Relaxed point defects in AsSb3Ga4 (Pmn21)

Each is one defect in a periodic cell, named by the atoms that it adds and removes. Nearby atoms may have rearranged, and its site needn't be the most stable one. Unless it was free, the lattice is the bulk crystal's, which may come from another functional.

One interstitial As atom (As7Ga24Sb18, charge -3), loosely relaxed in r2SCAN+rVV10:
49
Lattice="0 7.3019 -6.9655 8.4389 0 -6.9655 -8.4389 -7.3019 -6.9655" pbc="T T T"
As 1.223 0.444 -18.641
Ga -0.56 -0.501 -17.295
As -4.279 -1.192 -14.857
Sb 2.049 2.448 -14.896
Sb -0.004 -1.154 -14.815
Ga 4.199 1.143 -14.067
Ga 2.243 -2.357 -14.042
Ga -2.253 -2.302 -14.019
Ga 6.313 4.942 -13.999
Ga -4.266 1.088 -13.897
Ga -0.044 1.291 -13.799
Ga 0.003 -5.812 -13.57
As -0.554 -4.287 -11.473
Sb -4.247 -6.191 -11.353
Sb 2.196 -2.251 -11.397
Sb -2.141 -2.141 -11.403
Sb 4.324 1.264 -11.39
As 0.148 1.361 -11.351
Sb 2.084 4.889 -11.393
Sb -6.541 -2.521 -11.288
Sb -4.177 1.243 -11.263
Sb 6.388 4.898 -11.333
Ga 1.836 -4.738 -10.573
Ga 0.027 -0.927 -10.605
Ga -1.921 2.378 -10.554
Ga -6.403 -4.986 -10.55
Ga 2.122 2.445 -10.501
Ga 6.512 2.429 -10.503
Ga -4.417 -1.238 -10.397
Ga 4.293 -1.138 -10.355
Ga 4.185 6.013 -10.38
Ga -1.924 -5.8 -10.238
Sb -6.334 -4.862 -7.885
As -4.229 -1.169 -7.919
Sb -0.002 -1.16 -7.929
As 4.257 -1.236 -7.878
Sb -2.091 2.446 -7.893
Sb 2.128 2.44 -7.863
Sb 6.316 2.453 -7.859
Sb 0.016 6.231 -7.861
Sb -2.208 -4.871 -7.815
Ga -2.227 -2.351 -7.085
Ga 2.219 -2.376 -7.075
Ga 4.228 1.076 -7.031
Ga 0.012 1.249 -6.856
Ga 2.192 4.938 -6.944
Sb -2.094 -2.423 -4.418
As 0.012 1.178 -4.383
Ga -0.022 -1.119 -3.53

One interstitial As atom (As7Ga24Sb18, charge +2, atomic moments summing to 0.6 μB), loosely relaxed in r2SCAN+rVV10:
49
Lattice="0 7.3019 -6.9655 8.4389 0 -6.9655 -8.4389 -7.3019 -6.9655" pbc="T T T"
As 0.036 1.13 -18.352
Ga 0.006 -1.163 -17.487
Ga 2.124 2.253 -17.546
Sb 2.142 2.415 -14.867
As -4.201 -1.287 -14.829
Sb -0.028 -1.198 -14.84
Ga -2.18 -2.452 -14.016
Ga 2.118 -2.453 -14.013
Ga -4.217 1.007 -14.026
Ga 4.248 1.07 -13.984
Ga 6.233 4.873 -13.993
Ga 0.018 1.251 -13.881
Ga 0.008 -6.137 -13.848
Sb -4.265 -6.133 -11.377
Sb -6.327 -2.473 -11.363
Sb -4.086 1.063 -11.377
As 0.063 1.462 -11.432
Sb 6.338 4.851 -11.356
Sb 2.122 4.957 -11.363
Sb 2.076 -2.388 -11.325
Sb -2.096 -2.223 -11.324
Sb 4.221 1.191 -11.344
Ga -2.043 -5.018 -10.579
Ga -6.45 -4.926 -10.484
Ga 0 -0.743 -10.487
Ga -1.995 2.44 -10.513
Ga 6.431 2.39 -10.488
Ga 2.073 2.497 -10.512
Ga 4.23 -1.203 -10.272
Ga 4.261 6.066 -10.333
Ga -4.314 -1.287 -10.212
As -0.043 -3.464 -9.809
Sb -2.121 -4.868 -7.881
Sb -2.11 2.388 -7.876
Sb 2.114 2.403 -7.872
Sb -0.002 6.049 -7.863
Sb -6.322 -4.945 -7.849
As -4.299 -1.255 -7.772
As 4.225 -1.256 -7.837
Sb -0.016 -1.128 -7.837
Sb 6.325 2.357 -7.845
Ga 4.207 1.056 -7.053
Ga -2.239 -2.362 -7.024
Ga 2.211 -2.376 -7.032
Ga 2.226 4.888 -7.04
Ga 0.011 1.317 -6.781
Sb -2.133 -2.388 -4.384
As -0.009 1.223 -4.335
Ga -0.008 -1.082 -3.531

One interstitial As atom (As7Ga24Sb18, charge -2, atomic moments summing to 0.5 μB), loosely relaxed in r2SCAN+rVV10:
49
Lattice="0 7.3019 -6.9655 8.4389 0 -6.9655 -8.4389 -7.3019 -6.9655" pbc="T T T"
As 1.291 0.439 -18.62
Ga -0.501 -0.537 -17.256
Sb 2.041 2.459 -14.89
As -4.251 -1.201 -14.837
Sb -0.006 -1.163 -14.757
Ga 4.178 1.148 -14.055
Ga -2.238 -2.352 -13.992
Ga 2.244 -2.371 -14.023
Ga -4.226 1.102 -13.953
Ga 6.267 4.945 -13.966
Ga -0.053 1.301 -13.788
Ga 0.054 -5.958 -13.692
As -0.471 -4.378 -11.615
Sb -4.225 -6.187 -11.357
Sb -2.142 -2.25 -11.362
Sb 2.181 -2.195 -11.381
Sb 4.291 1.295 -11.384
Sb 2.074 4.902 -11.383
Sb -6.554 -2.493 -11.31
Sb -4.207 1.24 -11.314
As 0.076 1.371 -11.335
Sb 6.374 4.917 -11.311
Ga -6.395 -4.983 -10.559
Ga 1.895 -4.68 -10.567
Ga -0.025 -0.925 -10.588
Ga -1.971 2.431 -10.521
Ga 6.492 2.441 -10.513
Ga 2.077 2.456 -10.499
Ga -4.407 -1.241 -10.396
Ga 4.176 6.019 -10.356
Ga -1.872 -5.81 -10.266
Ga 4.28 -1.095 -10.339
Sb -6.309 -4.869 -7.906
As -4.242 -1.165 -7.911
As 4.238 -1.233 -7.873
Sb -0.005 -1.136 -7.916
Sb 2.132 2.431 -7.858
Sb 6.322 2.414 -7.873
Sb -2.117 2.457 -7.87
Sb 0.007 6.169 -7.865
Sb -2.172 -4.832 -7.848
Ga 2.198 -2.367 -7.066
Ga -2.227 -2.315 -7.07
Ga 4.23 1.068 -7.03
Ga 2.22 4.922 -6.961
Ga 0.002 1.27 -6.855
Sb -2.116 -2.387 -4.406
As 0.007 1.197 -4.384
Ga -0.023 -1.087 -3.54

One interstitial Sb atom (As6Ga24Sb19, charge +1), loosely relaxed in r2SCAN+rVV10:
49
Lattice="0 7.3019 -6.9655 8.4389 0 -6.9655 -8.4389 -7.3019 -6.9655" pbc="T T T"
As -0.222 1.316 -18.194
Ga -0.012 -1.039 -17.471
Ga 1.794 2.467 -17.43
As -4.153 -1.391 -14.907
Sb 0.054 -1.193 -14.815
Sb 2.153 2.448 -14.824
Ga -4.368 0.914 -14.254
Ga -2.125 -2.421 -13.982
Ga 2.269 -2.392 -13.971
Ga 4.248 1.089 -14.01
Ga 6.282 4.915 -14.038
Ga 0.092 1.215 -13.794
Ga -0.014 -6.033 -13.701
Sb -3.791 2.803 -12.193
Sb -5.294 0.492 -11.702
Sb 4.228 1.253 -11.363
Sb 2.109 4.92 -11.353
Sb 6.374 4.896 -11.389
Sb -4.341 -6.109 -11.303
Sb -6.344 -2.476 -11.289
Sb 2.137 -2.357 -11.337
Sb -2.091 -2.349 -11.327
As 0.095 1.254 -11.347
Ga -6.569 -4.928 -10.52
Ga -2.235 -4.808 -10.468
Ga 0.017 -1.021 -10.481
Ga 2.051 2.447 -10.495
Ga 6.403 2.443 -10.497
Ga -1.778 2.581 -10.54
Ga 4.252 6.034 -10.403
Ga 4.257 -1.148 -10.305
Ga -4.192 -1.333 -10.218
Sb -6.412 -4.872 -7.908
Sb 0.07 -1.148 -7.856
Sb -2.125 2.424 -7.936
Sb 2.141 2.416 -7.859
As -4.155 -1.248 -7.781
As 4.263 -1.204 -7.838
Sb 6.335 2.403 -7.846
Sb 0.079 6.165 -7.779
Sb -2.088 -4.883 -7.704
Ga 2.268 -2.351 -7.019
Ga 4.234 1.099 -6.995
Ga 2.263 4.891 -6.978
Ga -2.093 -2.285 -6.9
Ga 0.009 1.279 -6.899
As -0.064 1.308 -4.434
Sb -1.899 -2.143 -4.24
Ga 0.196 -0.858 -3.44

One interstitial Sb atom (As6Ga24Sb19, charge +3), relaxed in r2SCAN+rVV10:
49
Lattice="0 7.3019 -6.9655 8.4389 0 -6.9655 -8.4389 -7.3019 -6.9655" pbc="T T T"
As -0.119 1.206 -18.367
Ga 0.01 -1.066 -17.496
Ga 1.819 2.328 -17.525
Sb 4.251 3.684 -16.572
As -4.226 -1.254 -14.791
Sb -0.021 -1.26 -14.849
Sb 2.068 2.374 -14.827
Ga 4.225 1.021 -14.054
Ga 2.196 -2.461 -14.041
Ga -2.229 -2.418 -13.991
Ga -4.226 1.064 -14.015
Ga 6.266 4.873 -13.957
Ga -0.021 -6.081 -13.855
Ga -0.065 1.125 -13.838
Sb -4.241 -6.146 -11.352
Sb -6.331 -2.404 -11.352
Sb -2.125 -2.417 -11.353
Sb 2.077 -2.354 -11.375
As 0.181 1.114 -11.394
Sb 4.28 1.434 -11.448
Sb -4.196 1.161 -11.336
Sb 2.082 4.922 -11.321
Sb 6.332 4.94 -11.327
Ga -1.771 2.282 -10.568
Ga -6.412 -4.889 -10.521
Ga -2.078 -4.9 -10.529
Ga 2.031 2.45 -10.497
Ga 6.504 2.483 -10.5
Ga -0.065 -1.106 -10.423
Ga 4.194 -0.902 -10.415
Ga -4.234 -1.273 -10.287
Ga 4.203 6.071 -10.285
Sb -6.331 -4.946 -7.872
Sb -2.129 -4.937 -7.879
As 4.207 -1.289 -7.874
Sb -2.039 2.325 -7.862
Sb 2.149 2.404 -7.871
Sb 6.308 2.398 -7.879
As -4.25 -1.292 -7.843
Sb -0.053 -1.206 -7.795
Sb 0.003 6.085 -7.824
Ga -2.259 -2.459 -7.06
Ga 2.156 -2.395 -6.987
Ga 4.239 1.094 -7.019
Ga 2.227 4.9 -7.013
Ga 0.124 1.195 -6.787
Sb -2.051 -2.392 -4.401
As 0.018 1.255 -4.356
Ga 0.037 -1.013 -3.468

One interstitial Sb atom (As6Ga24Sb19, charge -1), loosely relaxed in r2SCAN+rVV10:
49
Lattice="0 7.3019 -6.9655 8.4389 0 -6.9655 -8.4389 -7.3019 -6.9655" pbc="T T T"
As 0.068 1.265 -18.232
Ga 0.043 -1.032 -17.397
Ga 2.072 2.451 -17.369
As -4.3 -1.324 -14.768
Sb -0.07 -1.221 -14.758
Sb -2.203 2.214 -14.783
Sb 2.349 2.203 -14.736
Ga 2.094 -2.506 -13.989
Ga -2.264 -2.425 -13.962
Ga 4.522 0.852 -14.007
Ga -4.251 0.924 -13.882
Ga 6.16 5.181 -13.901
Ga 0.067 1.24 -13.815
Ga -0.005 -6.078 -13.748
Sb 2.159 -2.386 -11.358
Sb 4.326 1.207 -11.363
Sb -4.185 -6.097 -11.316
Sb -6.319 -2.386 -11.321
Sb -2.08 -2.43 -11.337
Sb -4.132 1.214 -11.255
As 0.058 1.274 -11.343
Sb 2.165 4.922 -11.314
Sb 6.376 4.968 -11.282
Ga 2.066 2.411 -10.555
Ga -1.974 -4.91 -10.453
Ga 0.007 -1.051 -10.489
Ga -1.92 2.487 -10.473
Ga 6.48 2.457 -10.477
Ga -6.366 -4.855 -10.441
Ga 4.293 -1.209 -10.361
Ga -4.18 -1.228 -10.295
Ga 4.242 6.105 -10.261
Sb 0.231 -2.705 -8.25
Sb -1.287 -0.208 -8.121
As 4.176 -1.121 -7.882
Sb 2.087 2.417 -7.899
Sb -0.031 6.137 -7.876
Sb -6.321 -4.984 -7.8
As -4.35 -1.425 -7.845
Sb 6.322 2.398 -7.828
Sb -2.189 2.748 -7.843
Ga -2.272 -2.551 -7.034
Ga 4.176 1.14 -6.999
Ga 2.121 4.86 -7.008
Ga 2.417 -2.524 -6.942
Ga -0.054 1.572 -6.759
Sb -2.009 -2.357 -4.433
As 0.073 1.333 -4.333
Ga 0.045 -0.995 -3.587

One interstitial Sb atom (As6Ga24Sb19, charge -3), loosely relaxed in r2SCAN+rVV10:
49
Lattice="0 7.3019 -6.9655 8.4389 0 -6.9655 -8.4389 -7.3019 -6.9655" pbc="T T T"
As 0.09 1.046 -18.273
Ga -0.007 -1.239 -17.489
Ga 2.218 1.43 -17.12
As -4.191 -1.325 -14.886
Sb -0.013 -1.138 -14.8
Sb 2.031 2.517 -14.755
Ga -4.162 0.991 -13.995
Ga 6.22 4.923 -14.029
Ga -2.155 -2.41 -13.89
Ga 4.128 1.162 -13.908
Ga 0.058 -6.091 -13.765
Ga 2.164 -2.298 -13.764
Ga -0.026 1.293 -13.72
Sb -3.039 0.317 -11.668
Sb 6.324 4.822 -11.383
Sb 2.079 4.941 -11.37
Sb -4.12 -6.155 -11.283
Sb -2.32 -2.614 -11.253
Sb -6.225 -2.447 -11.29
Sb 4.312 1.301 -11.292
As 0.024 1.404 -11.257
Sb 1.844 -2.249 -11.156
Ga -0.349 -0.913 -10.57
Ga -1.826 -5.033 -10.512
Ga 6.526 2.399 -10.464
Ga 2.096 2.463 -10.498
Ga -2.096 2.64 -10.545
Ga -6.292 -4.896 -10.399
Ga 4.071 -1.116 -10.354
Ga 4.226 6 -10.367
Ga -4.889 -0.595 -10.029
Sb -2.12 -4.866 -7.866
As 4.201 -1.188 -7.857
Sb -0.101 -1.066 -7.887
Sb -2.222 2.451 -7.915
Sb 2.128 2.426 -7.84
Sb 6.372 2.4 -7.823
Sb 0.044 6.109 -7.849
Sb -6.267 -4.849 -7.739
As -4.292 -1.175 -7.725
Ga 2.132 -2.26 -7.062
Ga -2.244 -2.352 -6.998
Ga 4.243 1.099 -6.974
Ga 2.261 4.898 -6.981
Ga -0.061 1.344 -6.851
Sb -4.631 -4.401 -4.606
Sb -2.074 -2.138 -4.357
As 0.139 1.367 -4.373
Ga 0.065 -0.904 -3.53

One interstitial Sb atom (As6Ga24Sb19, charge +2, atomic moments summing to 0.5 μB), loosely relaxed in r2SCAN+rVV10:
49
Lattice="0 7.3019 -6.9655 8.4389 0 -6.9655 -8.4389 -7.3019 -6.9655" pbc="T T T"
As -0.129 1.182 -18.352
Ga 1.873 2.273 -17.587
Ga -0.002 -1.09 -17.492
Sb 4.245 3.723 -16.571
Sb 2.074 2.384 -14.871
As -4.224 -1.274 -14.819
Sb -0.012 -1.252 -14.841
Ga 4.224 1.029 -14.074
Ga 2.209 -2.458 -14.034
Ga -2.221 -2.417 -13.992
Ga -4.22 1.034 -14.038
Ga 6.235 4.893 -13.99
Ga -0.041 -6.081 -13.841
Ga -0.02 1.134 -13.819
Sb 4.267 1.417 -11.459
Sb -2.093 -2.436 -11.353
Sb 2.098 -2.387 -11.37
Sb -4.201 1.104 -11.383
As 0.179 1.115 -11.376
Sb 6.328 4.918 -11.351
Sb -4.247 -6.094 -11.269
Sb -6.334 -2.417 -11.349
Sb 2.085 4.913 -11.342
Ga -1.835 2.258 -10.626
Ga -6.446 -4.878 -10.48
Ga -2.05 -4.894 -10.485
Ga 2.035 2.445 -10.488
Ga 6.479 2.464 -10.495
Ga -0.032 -1.118 -10.427
Ga 4.204 -0.898 -10.364
Ga -4.216 -1.302 -10.316
Ga 4.207 6.069 -10.313
As -4.244 -1.293 -7.864
Sb -2.047 2.338 -7.899
Sb 2.147 2.421 -7.858
Sb 6.294 2.409 -7.867
Sb -6.34 -4.948 -7.845
Sb -2.11 -4.939 -7.848
Sb -0.043 -1.207 -7.793
As 4.206 -1.165 -7.824
Sb -0.006 6.094 -7.837
Ga -2.259 -2.455 -7.052
Ga 2.19 -2.383 -7.014
Ga 2.214 4.907 -7.016
Ga 4.23 1.145 -6.92
Ga 0.101 1.211 -6.802
Sb -2.074 -2.395 -4.395
As 0.006 1.253 -4.359
Ga 0.031 -1.023 -3.488

One interstitial Sb atom (As6Ga24Sb19, charge -2, atomic moments summing to 0.5 μB), loosely relaxed in r2SCAN+rVV10:
49
Lattice="0 7.3019 -6.9655 8.4389 0 -6.9655 -8.4389 -7.3019 -6.9655" pbc="T T T"
As 0.05 1.066 -18.281
Ga -0.038 -1.218 -17.485
Ga 2.193 1.441 -17.167
As -4.181 -1.327 -14.846
Sb -0.014 -1.135 -14.809
Sb 2.068 2.516 -14.782
Ga -4.139 1.003 -14.022
Ga 6.219 4.926 -14.013
Ga -2.132 -2.426 -13.892
Ga 4.15 1.157 -13.913
Ga 0.043 -6.096 -13.764
Ga 2.157 -2.287 -13.782
Ga 0.008 1.293 -13.752
Sb -3.014 0.345 -11.618
Sb 6.294 4.838 -11.363
Sb 2.064 4.941 -11.354
Sb -4.142 -6.147 -11.281
Sb -2.303 -2.578 -11.259
Sb -6.261 -2.431 -11.279
Sb 4.306 1.296 -11.293
As 0.083 1.372 -11.286
Sb 1.857 -2.27 -11.164
Ga -1.865 -5.016 -10.513
Ga -0.32 -0.925 -10.533
Ga 6.509 2.411 -10.458
Ga 2.11 2.472 -10.474
Ga -1.978 2.619 -10.548
Ga -6.319 -4.891 -10.418
Ga 4.058 -1.109 -10.341
Ga 4.201 6.022 -10.337
Ga -4.902 -0.585 -10.024
Sb -2.094 -4.861 -7.871
As 4.205 -1.188 -7.851
Sb -0.085 -1.078 -7.862
Sb -2.193 2.453 -7.903
Sb 2.13 2.431 -7.823
Sb 6.368 2.396 -7.821
Sb 0.038 6.108 -7.84
Sb -6.289 -4.852 -7.749
As -4.291 -1.174 -7.73
Ga -2.245 -2.352 -7.01
Ga 2.152 -2.275 -7.044
Ga 4.241 1.097 -6.973
Ga 2.25 4.905 -6.963
Ga -0.046 1.333 -6.84
Sb -4.649 -4.438 -4.749
Sb -2.114 -2.166 -4.362
As 0.104 1.344 -4.355
Ga 0.033 -0.935 -3.519

One interstitial Ga atom (As6Ga25Sb18, charge +3), relaxed in r2SCAN+rVV10:
49
Lattice="0 7.3019 -6.9655 8.4389 0 -6.9655 -8.4389 -7.3019 -6.9655" pbc="T T T"
As -0.012 1.237 -18.291
Ga 0.009 -1.056 -17.465
Ga 2.012 2.336 -17.482
As -4.229 -1.282 -14.804
Sb -0.054 -1.162 -14.816
Sb 2.074 2.405 -14.826
Ga 4.208 1.07 -14.184
Ga 2.12 -2.455 -14.145
Ga -2.213 -2.463 -14.047
Ga -4.227 1.029 -14.012
Ga 6.283 4.846 -13.899
Ga -0.029 -6.102 -13.779
Ga -0.004 1.239 -13.783
Ga 4.237 -1.3 -12.542
Sb -2.026 -2.463 -11.406
Sb -6.384 -2.44 -11.383
Sb -4.218 1.204 -11.379
Sb -4.2 -6.113 -11.262
Sb 4.237 1.152 -11.309
As -0.021 1.263 -11.332
Sb 2.108 4.841 -11.284
Sb 6.351 4.865 -11.276
Sb 2.111 -2.403 -11.239
Ga -4.202 -1.275 -10.642
Ga -6.405 -4.89 -10.481
Ga -2 -4.904 -10.483
Ga -0.054 -1.008 -10.508
Ga -2.048 2.359 -10.486
Ga 1.964 2.361 -10.473
Ga 6.512 2.368 -10.507
Ga 4.219 6.052 -10.299
Ga 4.228 -1.227 -9.924
As -4.258 -1.294 -8.089
Sb 6.316 2.342 -7.875
Sb 2.15 2.352 -7.851
Sb -6.35 -4.976 -7.84
Sb -2.128 -4.953 -7.844
Sb 0.032 -1.198 -7.843
Sb -2.072 2.374 -7.831
Sb -0.014 6.081 -7.826
As 4.225 -1.271 -7.55
Ga -2.173 -2.442 -7.163
Ga 2.203 4.86 -7.064
Ga 2.183 -2.45 -6.932
Ga 4.242 1.096 -6.917
Ga 0.051 1.214 -6.825
As 0.069 1.226 -4.368
Sb -2.079 -2.399 -4.24
Ga 0.065 -1.029 -3.495

One interstitial Ga atom (As6Ga25Sb18, charge +1), relaxed in r2SCAN+rVV10:
49
Lattice="0 7.3019 -6.9655 8.4389 0 -6.9655 -8.4389 -7.3019 -6.9655" pbc="T T T"
As 0.002 1.279 -18.292
Ga -0.011 -1.061 -17.447
Ga 2.037 2.43 -17.44
As -4.279 -1.209 -14.825
Sb 0 -1.201 -14.796
Sb 2.128 2.39 -14.798
Ga -2.305 -2.388 -14.009
Ga 2.308 -2.371 -13.989
Ga -4.192 1.072 -13.959
Ga 4.24 1.069 -13.958
Ga 6.221 4.856 -13.957
Ga 0.011 -6.219 -13.85
Ga 0.012 1.245 -13.777
Ga 0 -3.657 -12.848
Sb -4.236 -6.118 -11.318
Sb -6.35 -2.397 -11.323
Sb -2.155 -2.363 -11.315
Sb 2.148 -2.347 -11.309
Sb -4.201 1.221 -11.32
Sb 4.231 1.215 -11.309
As 0.003 1.268 -11.32
Sb 2.09 4.891 -11.338
Sb 6.33 4.923 -11.316
Ga -6.441 -4.885 -10.502
Ga -2.055 -4.883 -10.482
Ga -0.012 -1.026 -10.49
Ga -1.998 2.437 -10.483
Ga 2.006 2.416 -10.488
Ga 6.441 2.434 -10.51
Ga -4.282 -1.172 -10.296
Ga 4.281 -1.183 -10.27
Ga 4.186 6.069 -10.322
Sb 6.308 2.36 -7.856
Sb -0.008 5.985 -7.875
Sb -6.307 -4.924 -7.847
Sb -2.108 -4.899 -7.839
As 4.229 -1.268 -7.818
As -4.16 -1.218 -7.846
Sb 0.019 -1.188 -7.842
Sb -2.106 2.378 -7.84
Sb 2.141 2.384 -7.846
Ga -2.166 -2.4 -7.015
Ga 2.213 -2.411 -7.015
Ga 4.215 1.028 -6.992
Ga 2.219 4.869 -6.996
Ga 0.025 1.24 -6.823
Sb -2.091 -2.39 -4.371
As 0.006 1.253 -4.354
Ga 0.004 -1.051 -3.549

One interstitial Ga atom (As6Ga25Sb18, charge +2, atomic moments summing to 0.6 μB), relaxed in r2SCAN+rVV10:
49
Lattice="0 7.3019 -6.9655 8.4389 0 -6.9655 -8.4389 -7.3019 -6.9655" pbc="T T T"
As 0.005 1.23 -18.29
Ga 0.009 -1.063 -17.469
Ga 2.014 2.34 -17.468
As -4.229 -1.279 -14.807
Sb -0.036 -1.187 -14.831
Sb 2.086 2.397 -14.824
Ga 2.136 -2.467 -14.102
Ga 4.218 1.075 -14.13
Ga -2.208 -2.45 -14.037
Ga -4.223 1.041 -14.02
Ga 6.278 4.848 -13.905
Ga -0.011 -6.097 -13.777
Ga -0.001 1.219 -13.797
Ga 4.227 -1.272 -12.54
Sb -2.039 -2.454 -11.399
Sb -6.381 -2.446 -11.387
Sb -4.216 1.202 -11.383
Sb -4.2 -6.119 -11.278
Sb 2.073 -2.43 -11.282
As -0.017 1.244 -11.343
Sb 4.228 1.202 -11.295
Sb 2.094 4.854 -11.281
Sb 6.354 4.865 -11.279
Ga -4.214 -1.272 -10.601
Ga -6.413 -4.903 -10.5
Ga -1.994 -4.907 -10.499
Ga -0.042 -1.027 -10.497
Ga -2.032 2.355 -10.49
Ga 1.955 2.374 -10.463
Ga 6.498 2.381 -10.482
Ga 4.218 6.05 -10.304
Ga 4.217 -1.232 -9.961
As -4.231 -1.297 -8.083
Sb -6.347 -4.97 -7.863
Sb -2.114 -4.95 -7.862
Sb 6.323 2.353 -7.854
Sb 0.035 -1.196 -7.846
Sb -2.079 2.381 -7.842
Sb 2.131 2.36 -7.841
Sb -0.017 6.089 -7.824
As 4.223 -1.27 -7.575
Ga -2.149 -2.454 -7.11
Ga 2.199 4.865 -7.059
Ga 2.181 -2.447 -6.937
Ga 4.234 1.092 -6.934
Ga 0.031 1.213 -6.817
As 0.042 1.229 -4.366
Sb -2.05 -2.422 -4.282
Ga 0.044 -1.029 -3.487

Sb in place of one Ga atom (As12Ga47Sb37, charge +2), relaxed in r2SCAN+rVV10:
96
Lattice="8.4389 7.3019 -6.9655 -8.4389 7.3019 -6.9655 0 14.6038 6.9655" pbc="T T T"
Sb -2.114 12.178 -11.314
Sb 2.11 12.179 -11.314
As 0.003 15.843 -11.149
Ga -0.001 13.462 -10.455
Ga -0.001 20.857 -10.475
Sb -6.173 9.78 -7.909
Sb 6.173 9.783 -7.911
Sb -2.114 9.711 -7.847
Sb 2.116 9.714 -7.849
As -4.215 13.363 -7.836
Sb 0.002 13.406 -7.816
As 4.217 13.364 -7.836
Sb -2.123 17.015 -7.825
Sb 2.126 17.017 -7.826
Sb 0.002 20.724 -7.839
Ga -4.159 8.316 -6.969
Ga 4.161 8.319 -6.97
Ga -2.217 12.2 -6.99
Ga 2.221 12.2 -6.988
Ga -6.243 12.28 -6.973
Ga 6.245 12.28 -6.973
Ga -4.228 15.672 -7.002
Ga 4.229 15.672 -7.002
Ga -2.208 19.522 -7.003
Ga 2.214 19.523 -7.003
Ga 0.002 8.539 -6.819
Ga 0.002 15.846 -6.821
Ga 0.001 23.147 -6.819
Sb -2.098 4.904 -4.377
Sb 2.099 4.902 -4.377
As 0.002 8.54 -4.363
Sb -6.344 12.213 -4.35
Sb -2.1 12.192 -4.356
Sb 2.099 12.191 -4.356
Sb 6.343 12.212 -4.351
Sb -4.22 15.784 -4.363
As -0.001 15.842 -4.363
Sb 4.218 15.782 -4.364
Sb -2.097 19.494 -4.365
Sb 2.094 19.491 -4.365
Sb -4.212 23.072 -4.371
As -0.002 23.141 -4.361
Sb 4.21 23.071 -4.369
Sb -4.198 8.469 -4.346
Sb 4.204 8.469 -4.346
Ga 0.001 6.241 -3.536
Ga -6.354 9.735 -3.498
Ga -1.993 9.702 -3.515
Ga 2 9.701 -3.518
Ga 6.362 9.735 -3.496
Ga 0 13.541 -3.528
Ga -6.428 16.988 -3.531
Ga -2.011 16.996 -3.53
Ga 2.01 16.994 -3.53
Ga 6.426 16.988 -3.53
Ga 0 20.838 -3.531
Ga -2.011 24.281 -3.521
Ga 2.008 24.281 -3.523
Ga -4.219 20.647 -3.352
Ga 4.217 20.645 -3.351
Ga -4.214 6.044 -3.328
Ga 4.214 6.045 -3.328
Ga -4.21 13.364 -3.334
Ga 4.21 13.362 -3.335
Sb 0.001 6.143 -0.895
Sb -2.12 9.712 -0.88
Sb 2.123 9.714 -0.882
As -4.219 13.363 -0.877
Sb 0.002 13.411 -0.885
As 4.223 13.361 -0.878
Sb -6.321 16.994 -0.889
Sb -2.12 17.008 -0.887
Sb 2.121 17.011 -0.887
Sb 6.321 16.993 -0.887
As -4.203 20.651 -0.89
Sb 0.001 20.728 -0.89
As 4.205 20.652 -0.889
Ga -2.208 12.211 -0.05
Ga 2.213 12.211 -0.051
Ga -2.19 19.502 -0.054
Ga 2.194 19.503 -0.054
Ga -4.212 15.665 -0.046
Ga 4.212 15.665 -0.048
Ga -6.152 19.465 -0.004
Ga 6.156 19.466 -0.004
Sb -0.001 1.241 0.138
Ga 0.002 8.566 0.144
Ga 0.001 15.839 0.113
As -0.001 8.542 2.601
Sb -2.112 12.178 2.592
Sb 2.108 12.179 2.592
As -0.001 15.832 2.587
Ga -0.002 13.523 3.37
Ga -2.012 16.998 3.354
Ga 2.011 16.996 3.355
Sb 0.002 13.241 6.04
